Relaxed structures: amorphous Ge36As21Se25S18

A learned potential made each cell by melting and quenching, and DFT then relaxed it at 0 K.

A cell of the glass, with its volume free (As20Ge35S18Se24), relaxed in r2SCAN+rVV10:
97
Lattice="13.6467 0 0 0 13.6467 0 0 0 13.6467" pbc="T T T"
Se 5.191 1.412 0.19
S 11.254 5.582 0.229
As 5.967 7.64 0.18
Ge 3.656 12.687 0.577
Se 9.862 12.95 0.648
Se 0.141 13.14 0.567
S 3.073 10.023 0.729
As 9.768 3.962 0.848
S 2.674 4.495 0.853
Se 11.82 9.444 0.875
Se 8.111 7.559 1.243
Ge 0.763 3.274 1.299
Se 5.887 4.708 1.538
Ge 5.235 9.624 1.51
As 8.472 11.147 1.709
Ge 1.712 0.974 1.751
Ge 6.098 12.018 1.906
Ge 11.918 12.795 1.995
Ge 5.704 2.481 2.304
Ge 8.134 5.299 2.279
Se 12.909 4.647 2.579
Ge 2.595 9.814 2.98
Ge 11.599 10.543 2.964
S 7.601 1.64 3.155
As 0.74 8.242 3.265
Se 11.628 1.103 3.354
Se 10.579 7.036 3.432
S 4.492 8.699 3.467
As 2.545 12.289 3.53
Se 3.93 1.998 3.829
Ge 0.342 1.103 3.871
As 9.392 10.852 3.938
Se 6.283 11.848 4.323
S 2.459 5.249 4.358
Ge 0.364 4.513 4.669
Ge 8.663 8.138 4.718
Ge 7.925 5.692 4.807
As 13.076 9.702 4.753
S 0.64 12.664 4.784
Se 5.446 5.618 4.918
Ge 9.8 13.264 4.901
As 1.871 7.239 5.27
Ge 4.193 12.254 5.347
Ge 7.353 2.077 5.389
Ge 11.761 7.695 5.362
S 0.503 2.49 5.645
Se 8.995 3.696 5.787
As 4.928 2.419 5.986
As 13.497 6.211 6.356
Se 3.448 10.39 6.634
Se 11.084 11.979 6.588
S 7.882 0.206 6.705
Se 10.003 8.103 6.845
Ge 13.107 13.227 7.037
As 4.739 0.174 7.164
Ge 4.981 5.889 7.231
As 2.911 4.624 7.936
Se 2.559 0.273 8.174
Se 5.09 8.143 8.162
Se 0.172 11.104 8.238
S 10.857 1.831 8.344
As 6.473 4.256 8.26
Ge 8.958 0.675 8.644
S 8.11 10.643 8.58
Ge 2.58 11.522 8.592
S 1.387 8.033 9.139
As 4.444 3.229 9.361
Se 7.588 5.777 9.718
Ge 2.026 5.971 9.742
As 11.609 5.159 9.841
As 11.418 9.15 9.804
Ge 9.217 12.129 9.817
S 7.481 1.884 9.867
Ge 6.377 11.048 10.091
Ge 5.843 7.342 10.242
Ge 10.913 2.859 10.352
Ge 13.566 12.378 10.463
Ge 13.642 8.658 10.839
Ge 3.219 10.409 10.899
As 11.265 11.337 10.97
Ge 0.079 5.234 11.148
Se 9.823 8.143 11.361
As 5.051 4.26 11.531
Se 3.864 6.354 11.451
S 7.678 12.32 11.475
As 8.862 2.283 11.612
S 0.885 10.551 11.738
Ge 10.341 5.841 11.845
S 6.433 8.826 11.837
Se 3.967 12.59 11.814
S 1.984 1.964 11.884
Se 12.14 1.671 12.01
S 0.081 7.098 12.444
As 8.342 4.539 12.51
Ge 0.194 3.201 12.576
Ge 3.537 3.075 13.021
Ge 9.936 10.423 13.237

A cell of the glass, with its volume free (As22Ge37S18Se26), relaxed in r2SCAN+rVV10:
103
Lattice="13.8185 0 0 0 13.8185 0 0 0 13.8185" pbc="T T T"
Ge 7.291 5.006 0.072
S 6.554 2.908 0.549
Ge 2.589 9.001 0.55
As 4.498 0.064 0.942
Ge 8.869 10.087 1.23
Se 11.958 6.228 1.376
Ge 6.872 7.237 1.434
S 3.295 7.152 1.59
S 12.04 12.983 1.654
S 1.321 10.261 1.834
Ge 4.939 11.581 1.753
Ge 2.051 0.305 1.986
Se 8.28 0.511 2.023
Ge 10.154 2.038 2.32
As 11.105 9.583 2.258
Ge 12.748 1.143 2.564
As 7.127 10.841 2.89
As 5.311 1.266 3.031
Se 8.986 4.091 3.007
As 2.158 4.293 3.003
Ge 2.969 10.991 3.179
Ge 11 11.817 3.291
Se 5.409 5.116 3.359
Ge 13.057 5.985 3.477
Ge 3.023 2.06 3.57
S 8.179 7.257 3.6
Ge 2.737 7.442 3.744
Ge 8.658 12.68 3.705
Ge 6.9 3.22 3.905
S 0.497 7.754 3.968
Se 1.796 12.813 4.029
Ge 10.043 8.446 4.12
Se 0.07 3.938 4.265
S 5.269 13.309 4.432
As 3.475 5.343 4.827
Ge 6.982 8.97 4.895
Se 3.521 9.396 4.856
Ge 12.295 0.398 5.004
Se 11.334 6.521 5.162
S 12.162 11.941 5.198
Se 9.219 9.911 5.742
As 10.132 1.291 5.947
Se 3.278 2.266 5.963
As 8.586 13.205 6.203
Ge 4.643 0.366 6.431
Ge 7.181 3.048 6.39
Se 13.547 1.324 6.859
As 12.882 7.636 6.911
Se 9.201 4.081 7.21
Se 1.502 11.721 7.21
Se 0.48 5.662 7.34
As 6.902 0.836 7.421
Se 4.048 7.291 7.426
S 7.718 7.6 7.372
S 5.987 10.595 7.437
S 5.757 4.434 7.555
Ge 11.486 0.98 8.032
Ge 7.633 5.515 8.162
As 3.108 13.219 8.151
Ge 5.887 8.516 8.327
As 2.262 8.557 8.43
Se 11.222 7.446 8.568
As 11.374 12.501 8.858
Ge 4.589 11.476 8.986
Ge 0.168 12.359 9.245
As 1.061 6.592 9.467
As 8.25 12.461 9.467
Se 11.537 2.776 9.671
Se 1.845 2.598 9.776
S 13.753 10.039 9.984
As 8.899 10.169 10.2
Ge 5.128 5.313 10.3
S 7.878 6.113 10.317
As 3.419 9.773 10.32
Ge 12.696 7.762 10.503
Ge 2.554 4.795 10.585
Se 6.022 12.544 10.626
Se 5.74 2.818 10.685
As 5.439 8.468 10.693
Ge 9.56 2.372 10.889
As 11.334 13.15 11.253
As 8.949 0.039 11.451
Ge 8.619 4.524 11.773
Ge 6.947 10.272 11.849
Ge 1.932 1.453 11.874
Se 10.629 5.845 11.956
Ge 10.364 11.011 11.958
Se 2.997 13.144 12.07
S 13.632 4.165 12.176
Ge 0.177 10.474 12.249
S 13.759 0.834 12.634
S 1.336 8.444 12.639
Ge 4.981 3.329 12.834
S 5.22 5.627 12.783
As 1.715 4.993 12.969
Se 11.863 9.482 12.956
Ge 11.838 4.513 13.488
Se 10.555 2.481 13.61
Se 8.448 8.233 13.635
Ge 0.98 12.8 13.571
As 2.78 2.847 13.701
Se 4.613 10.122 13.694
S 9.123 11.835 13.698

A cell of the glass, with its volume free (As20Ge35S18Se24), relaxed in r2SCAN+rVV10:
97
Lattice="13.7324 0 0 0 13.7324 0 0 0 13.7324" pbc="T T T"
Ge 4.144 1.202 0.536
Ge 0.701 4.167 0.528
Se 8.905 13.081 0.495
Se 4.523 12.608 0.573
Se 4.412 5.613 0.702
Se 10.329 9.634 0.841
Ge 1.64 6.954 1.133
Ge 8.699 3.421 1.231
Ge 9.433 7.521 1.354
Ge 13.521 1.976 1.628
Se 1.861 9.785 1.601
Ge 5.384 3.662 1.683
S 13.264 6.135 1.677
Se 10.859 4.128 1.926
S 7.271 7.381 1.93
As 4.211 9.508 2.075
As 7.517 0.04 2.329
S 3.741 2.324 2.446
S 11.798 12.356 2.522
Se 1.378 0.433 2.601
As 11.348 1.971 2.878
As 4.457 11.834 3.008
As 7.246 3.512 3.237
S 10.598 7.252 3.266
As 6.939 11.572 3.308
S 2.389 6.327 3.368
Ge 7.384 5.938 3.68
Ge 13.689 12.653 3.686
S 13.001 9.121 3.804
Ge 1.081 10.447 3.824
Ge 13.67 6.134 4.071
Ge 3.656 8.103 4.082
As 8.895 0.424 4.408
Se 0.502 3.752 4.536
Ge 10.717 12.477 4.512
As 9.428 6.51 4.999
As 12.135 2.794 5.119
As 9.989 4.048 5.113
Ge 5.613 6.969 5.085
Se 9.921 10.438 5.421
Se 7.092 12.805 5.393
S 6.987 8.541 5.734
As 2.348 9.432 5.685
Ge 12.123 9.639 5.8
As 12.683 13.3 5.844
Se 4.058 11.069 5.967
Se 4.632 5.519 6.831
As 13.525 11.268 6.946
Se 4.662 1.62 7.025
Ge 6.094 10.143 7.213
Se 12.029 7.729 7.258
Ge 9.648 3.874 7.535
As 8.689 1.61 7.613
S 8.216 5.64 7.881
Ge 3.258 7.448 8.01
Se 1.073 2.365 8.169
Ge 6.475 2.306 8.408
Ge 6.277 4.789 8.577
Se 8.741 9.001 8.711
Ge 3.22 1.731 8.931
Se 11.601 4.035 8.91
S 5.222 8.45 8.873
As 11.938 11.439 8.862
As 13.46 0.548 9.011
Ge 11.104 9.1 8.985
Se 3.002 13.015 9.263
Se 6.84 12.257 9.373
S 1.477 9.442 9.624
As 9.557 0.68 9.697
Se 2.745 5.955 9.971
Ge 11.63 1.935 10.071
Ge 8.071 10.521 10.401
Ge 0.113 11.038 10.409
As 6.067 1.263 10.603
Ge 4.957 5.252 10.74
Ge 4.764 9.815 10.789
S 11.462 7.967 10.912
As 1.152 13.266 10.863
Ge 4.278 2.839 10.983
Ge 4.941 12.412 11.002
S 8.477 4.162 11.088
Ge 8.273 1.932 11.391
Ge 1.476 7.891 11.444
Se 10.016 11.534 11.357
S 6.799 9.567 11.935
Ge 11.146 9.672 12.333
Se 2.664 1.963 12.522
Ge 11.772 2.216 12.535
S 12.914 4.155 12.535
Se 3.614 8.563 12.471
Se 13.293 10.598 12.707
As 5.951 6.447 12.779
Ge 7.977 4.992 13.153
S 9.777 6.371 13.232
S 13.009 0.663 13.529
Ge 9.432 1.574 13.515
S 6.026 2.335 13.709

A cell of the glass, with its volume free (As22Ge37S18Se26), relaxed in r2SCAN+rVV10:
103
Lattice="13.8315 0 0 0 13.8315 0 0 0 13.8315" pbc="T T T"
As 10.632 4.835 0.126
S 8.179 6.312 0.128
Se 5.36 3.622 0.365
S 3.017 13.058 0.503
As 9.473 2.713 0.6
Se 0.246 7.354 0.677
Ge 11.996 8.312 1.296
As 13.231 1.541 1.352
Se 6.52 9.4 1.515
Ge 13.706 5.187 1.646
Ge 5.199 7.363 1.626
Ge 6.684 5.325 1.772
Se 12.445 10.567 1.818
Se 2.082 4.429 2.061
Se 7.52 0.464 2.294
Ge 2.866 9.644 2.393
Ge 2.845 12.966 2.7
Ge 1.306 2.326 2.907
As 10.714 7.126 2.988
Ge 11.554 1.389 3.177
Ge 0.567 10.248 3.167
As 9.282 11.269 3.31
As 3.683 1.34 3.403
S 8.835 4.131 3.363
Se 3.552 7.663 3.409
S 0.784 12.501 3.468
Ge 9.521 13.696 3.502
S 4.046 11.279 3.63
As 12.44 5.541 3.754
Ge 10.905 3.611 4.111
Ge 6.183 1.012 4.183
Se 5.3 4.485 4.228
Se 7.513 7.697 4.773
Ge 11.539 8.676 4.751
S 13.814 8.841 4.842
S 12.73 0.455 4.874
Ge 7.332 3.231 4.921
As 7.283 11.011 4.89
As 10.881 10.986 5.169
Se 0.981 2.934 5.401
As 1.51 5.392 5.54
S 6.257 13.026 5.605
S 9.406 0.159 5.837
Ge 2.895 1.307 5.761
Ge 6.198 6.013 5.822
Ge 2.7 10.949 5.932
Ge 11.375 1.149 6.475
Se 11.011 3.479 6.491
S 10.891 7.445 6.543
Ge 8.842 8.328 6.673
As 8.969 10.756 6.717
Se 4.476 7.24 6.805
Se 1.966 13.292 6.806
Se 7.596 4.494 6.975
S 4.5 2.128 7.133
Se 13.594 5.891 7.101
Ge 7.316 0.681 7.303
As 3.208 5.331 7.434
S 4.497 10.696 7.438
Se 1.306 8.99 8.392
S 7.886 7.57 8.543
S 1.319 2.954 8.64
Ge 1.469 6.626 8.585
As 11.871 0.611 8.826
As 11.141 12.006 8.799
Se 7.007 12.64 8.892
S 9.712 1.345 9.091
Ge 3.421 2.394 9.146
Ge 3.397 9.856 9.229
Se 11.615 8.544 9.778
Ge 9.124 13.022 9.799
S 11.314 5.128 9.966
S 4.515 8.08 10.006
Se 4.657 4.181 10.146
As 1.458 13.128 10.093
Ge 9.133 8.045 10.397
Ge 0.265 3.421 10.651
As 12.368 10.788 10.663
As 3.34 0.743 10.948
As 7.723 4.254 10.913
Se 1.031 6.031 10.882
Se 8.509 10.329 11.033
As 3.027 11.427 11.077
Ge 12.385 6.659 11.461
Ge 10.063 4.283 11.579
S 0.036 13.345 11.824
Ge 7.451 6.601 11.876
Ge 5.467 8.33 12.063
Ge 8.989 13.827 12.094
Se 2.058 2.303 12.229
Se 10.551 1.871 12.344
Ge 10.501 10.659 12.313
Ge 3.523 4.453 12.351
As 1.434 10.169 12.405
Se 6.8 0.77 12.476
Ge 7.357 3.04 13.034
Ge 5.784 10.607 13.341
As 3.758 7.234 13.507
Se 10.286 8.623 13.499
As 12.893 3.606 13.827
Ge 3.399 9.681 13.781
Ge 0.771 12.221 13.808
Se 9.99 12.47 13.784

A cell of the glass, with its volume free (As20Ge35S18Se24), relaxed in r2SCAN+rVV10:
97
Lattice="13.5148 0 0 0 13.5148 0 0 0 13.5148" pbc="T T T"
S 0.605 0.775 0.24
As 2.029 10.606 0.25
Se 0.03 7.169 0.256
Se 10.161 2.168 0.379
Se 3.563 6.766 0.366
Se 5.876 9.713 0.398
Ge 9.179 7.548 0.626
Ge 11.403 10.315 1.024
S 10.369 5.654 1.196
S 3.77 2.511 1.344
S 0.559 4.201 1.527
Ge 1.601 2.261 1.632
S 6.856 6.85 1.821
As 6.588 4.64 1.983
S 4.555 12.586 2.041
S 7.245 1.501 2.133
S 11.81 12.141 2.283
As 2.284 9.485 2.404
Se 8.021 11.311 2.445
Se 10.459 8.704 2.466
Ge 0.309 7.6 2.618
Ge 4.827 10.325 2.736
Ge 4.226 4.277 2.89
Ge 1.873 5.499 2.89
Ge 6.531 13.103 2.896
Ge 9.993 12.089 3.577
Se 0.958 1.241 3.712
Se 11.489 4.054 3.835
Ge 6.328 7.966 3.874
As 1.363 11.162 3.98
S 10.113 0.71 4.296
Ge 7.827 2.085 4.339
Se 4.8 2.563 4.623
S 4.639 6.51 4.62
Ge 13.382 3.031 4.783
S 1.365 4.7 5.161
As 3.474 11.644 5.217
Se 8.405 7.328 5.266
S 10.105 10.757 5.318
Se 6.699 13.485 5.289
As 1.075 9.143 5.415
Ge 10.711 4.85 5.944
As 8.271 5.129 6.234
S 11.697 6.885 6.301
As 3.444 9.392 6.294
Se 6.482 10.338 6.523
Ge 10.526 0.136 6.577
Ge 8.379 11.863 6.569
Ge 4.726 3.67 6.719
Se 12.784 1.866 6.786
Ge 5.383 6.056 6.77
Ge 0.557 6.51 6.755
As 13.415 12.266 6.903
As 2.351 12.708 7.204
S 9.209 2.007 7.39
Ge 7.407 8.274 7.484
As 0.128 9.885 7.602
Se 2.664 2.723 7.712
Ge 11.091 3.314 7.9
Se 9.628 9.301 8.27
As 2.484 10.501 8.342
As 3.539 6.65 8.391
Se 8.894 5.563 8.542
Ge 7.521 0.798 8.677
Se 6.038 2.921 8.696
Ge 10.929 7.151 8.656
Se 0.037 5.186 8.765
Ge 4.159 1.161 9.061
Ge 2.331 4.656 9.158
Ge 13.116 12.992 9.264
S 10.986 12.42 9.669
Ge 5.015 11.154 9.753
S 0.012 1.696 10.077
As 5.256 6.858 10.193
Ge 8.267 8.721 10.336
Ge 11.378 2.688 10.356
Se 7.441 11.094 10.542
Se 3.885 8.814 10.706
Se 1.228 12.134 10.794
Se 12.592 9.454 10.986
Se 7.762 1.288 11.116
As 3.655 1.944 11.445
As 2.43 4.082 11.522
S 11.584 4.621 11.457
S 4.403 12.337 11.633
Ge 1.538 0.813 11.728
Ge 10.005 1.101 11.792
As 10.381 8.768 11.882
As 11.278 12.504 11.922
Se 7.948 5.137 11.955
Ge 4.433 5.429 12.107
Ge 6.403 12.07 12.798
As 9.65 10.901 12.923
Ge 9.949 4.339 13.019
As 6.203 3.917 13.096
Ge 3.769 8.991 13.075
Ge 13.392 9.438 13.238

A cell of the glass, with its volume free (As22Ge37S18Se26), relaxed in r2SCAN+rVV10:
103
Lattice="13.8645 0 0 0 13.8645 0 0 0 13.8645" pbc="T T T"
Ge 9.209 9.62 0.069
As 6.066 4.713 0.203
Se 4.516 7.864 0.176
S 0.482 6.147 0.488
Ge 3.605 1.364 0.572
Ge 2.412 4.971 0.825
S 10.115 7.607 0.849
As 5.731 2.49 1.245
Se 9.305 3.846 1.522
Se 7.135 9.449 1.612
Se 13.305 9.399 1.798
Se 13.46 13.263 1.848
Ge 10.842 2.065 1.92
Se 10.379 11.198 1.911
Ge 4.983 12.234 2.066
Se 12.842 3.212 2.18
As 1.539 11.929 2.272
Se 7.117 13.291 2.337
Ge 13.836 7.187 2.396
As 3.189 0.037 2.619
Ge 8.124 11.19 2.804
Ge 0.831 1.715 2.913
Ge 5.706 5.977 3.108
Ge 3.259 5.179 3.182
S 2.011 7.354 3.37
Ge 11.734 9.931 3.516
Se 10.327 0.601 3.792
S 12.377 6.194 3.793
As 8.663 7.303 3.752
Se 4.467 10.715 3.864
Ge 4.509 1.722 4.107
Ge 12.496 13.504 4.076
Ge 5.364 8.407 4.182
S 2.519 3.331 4.273
Ge 10.939 7.768 4.549
As 1.292 11.448 4.751
S 0.078 1 5.052
S 10.151 4.084 5.139
Ge 1.832 9 5.072
Se 8.343 10.885 5.134
Se 6.225 4.688 5.206
Ge 8.427 5.472 5.349
As 12.703 11.378 5.264
As 7.49 8.691 5.475
Se 4.31 0.331 6.021
As 3.919 8.437 6.273
Se 3.181 6.182 6.57
Se 0.079 8.332 6.55
As 8.142 1.326 6.755
Ge 9.993 2.964 7.091
Ge 10.662 7.453 7.101
Ge 3.904 2.437 7.332
S 9.534 13.496 7.365
As 13.85 3.313 7.5
S 8.621 6.389 7.544
As 12.012 1.638 7.575
Ge 1.525 12.829 7.696
Se 10.367 9.675 7.876
As 1.621 1.494 7.973
S 11.815 6.059 8.429
As 3.199 10.53 8.436
As 13.005 12.501 8.426
Ge 1.066 9.213 8.566
Se 6.755 11.749 8.61
Ge 9.918 4.775 8.768
Ge 7.064 1.872 8.947
Ge 3.104 6.347 8.945
Ge 8.675 12.869 9.343
Se 4.811 1.203 9.407
Se 6.789 4.158 9.377
S 2.781 4.289 9.635
Se 5.176 7.237 9.684
As 13.181 10.419 9.716
S 1.351 7.388 9.864
As 11.665 2.019 10.042
As 13.677 3.549 9.995
As 2.717 12.377 9.986
Ge 9.899 9.626 10.224
Ge 4.265 9.355 10.321
Ge 13.242 0.159 10.365
As 1.382 1.611 10.392
S 8.255 0.83 10.55
Ge 6.352 10.602 10.647
S 10.048 11.826 10.749
Ge 4.708 3.41 10.752
Se 7.825 8.733 10.827
Ge 9.891 4.207 11.327
Ge 0.892 11.336 11.306
S 11.419 8.576 11.468
S 8.558 5.991 11.896
Se 11.905 5.076 12.326
Se 13.319 12.877 12.44
S 6.699 11.841 12.481
Se 3.568 13.673 12.645
Ge 10.437 6.892 12.659
Ge 3.541 9.581 12.662
As 6.56 2.63 12.785
S 1.344 9.788 12.917
As 3.999 5.729 12.957
Ge 9.013 2.745 13.251
Ge 4.684 11.688 13.494
Se 10.427 0.869 13.729
Se 1.786 2.796 13.839
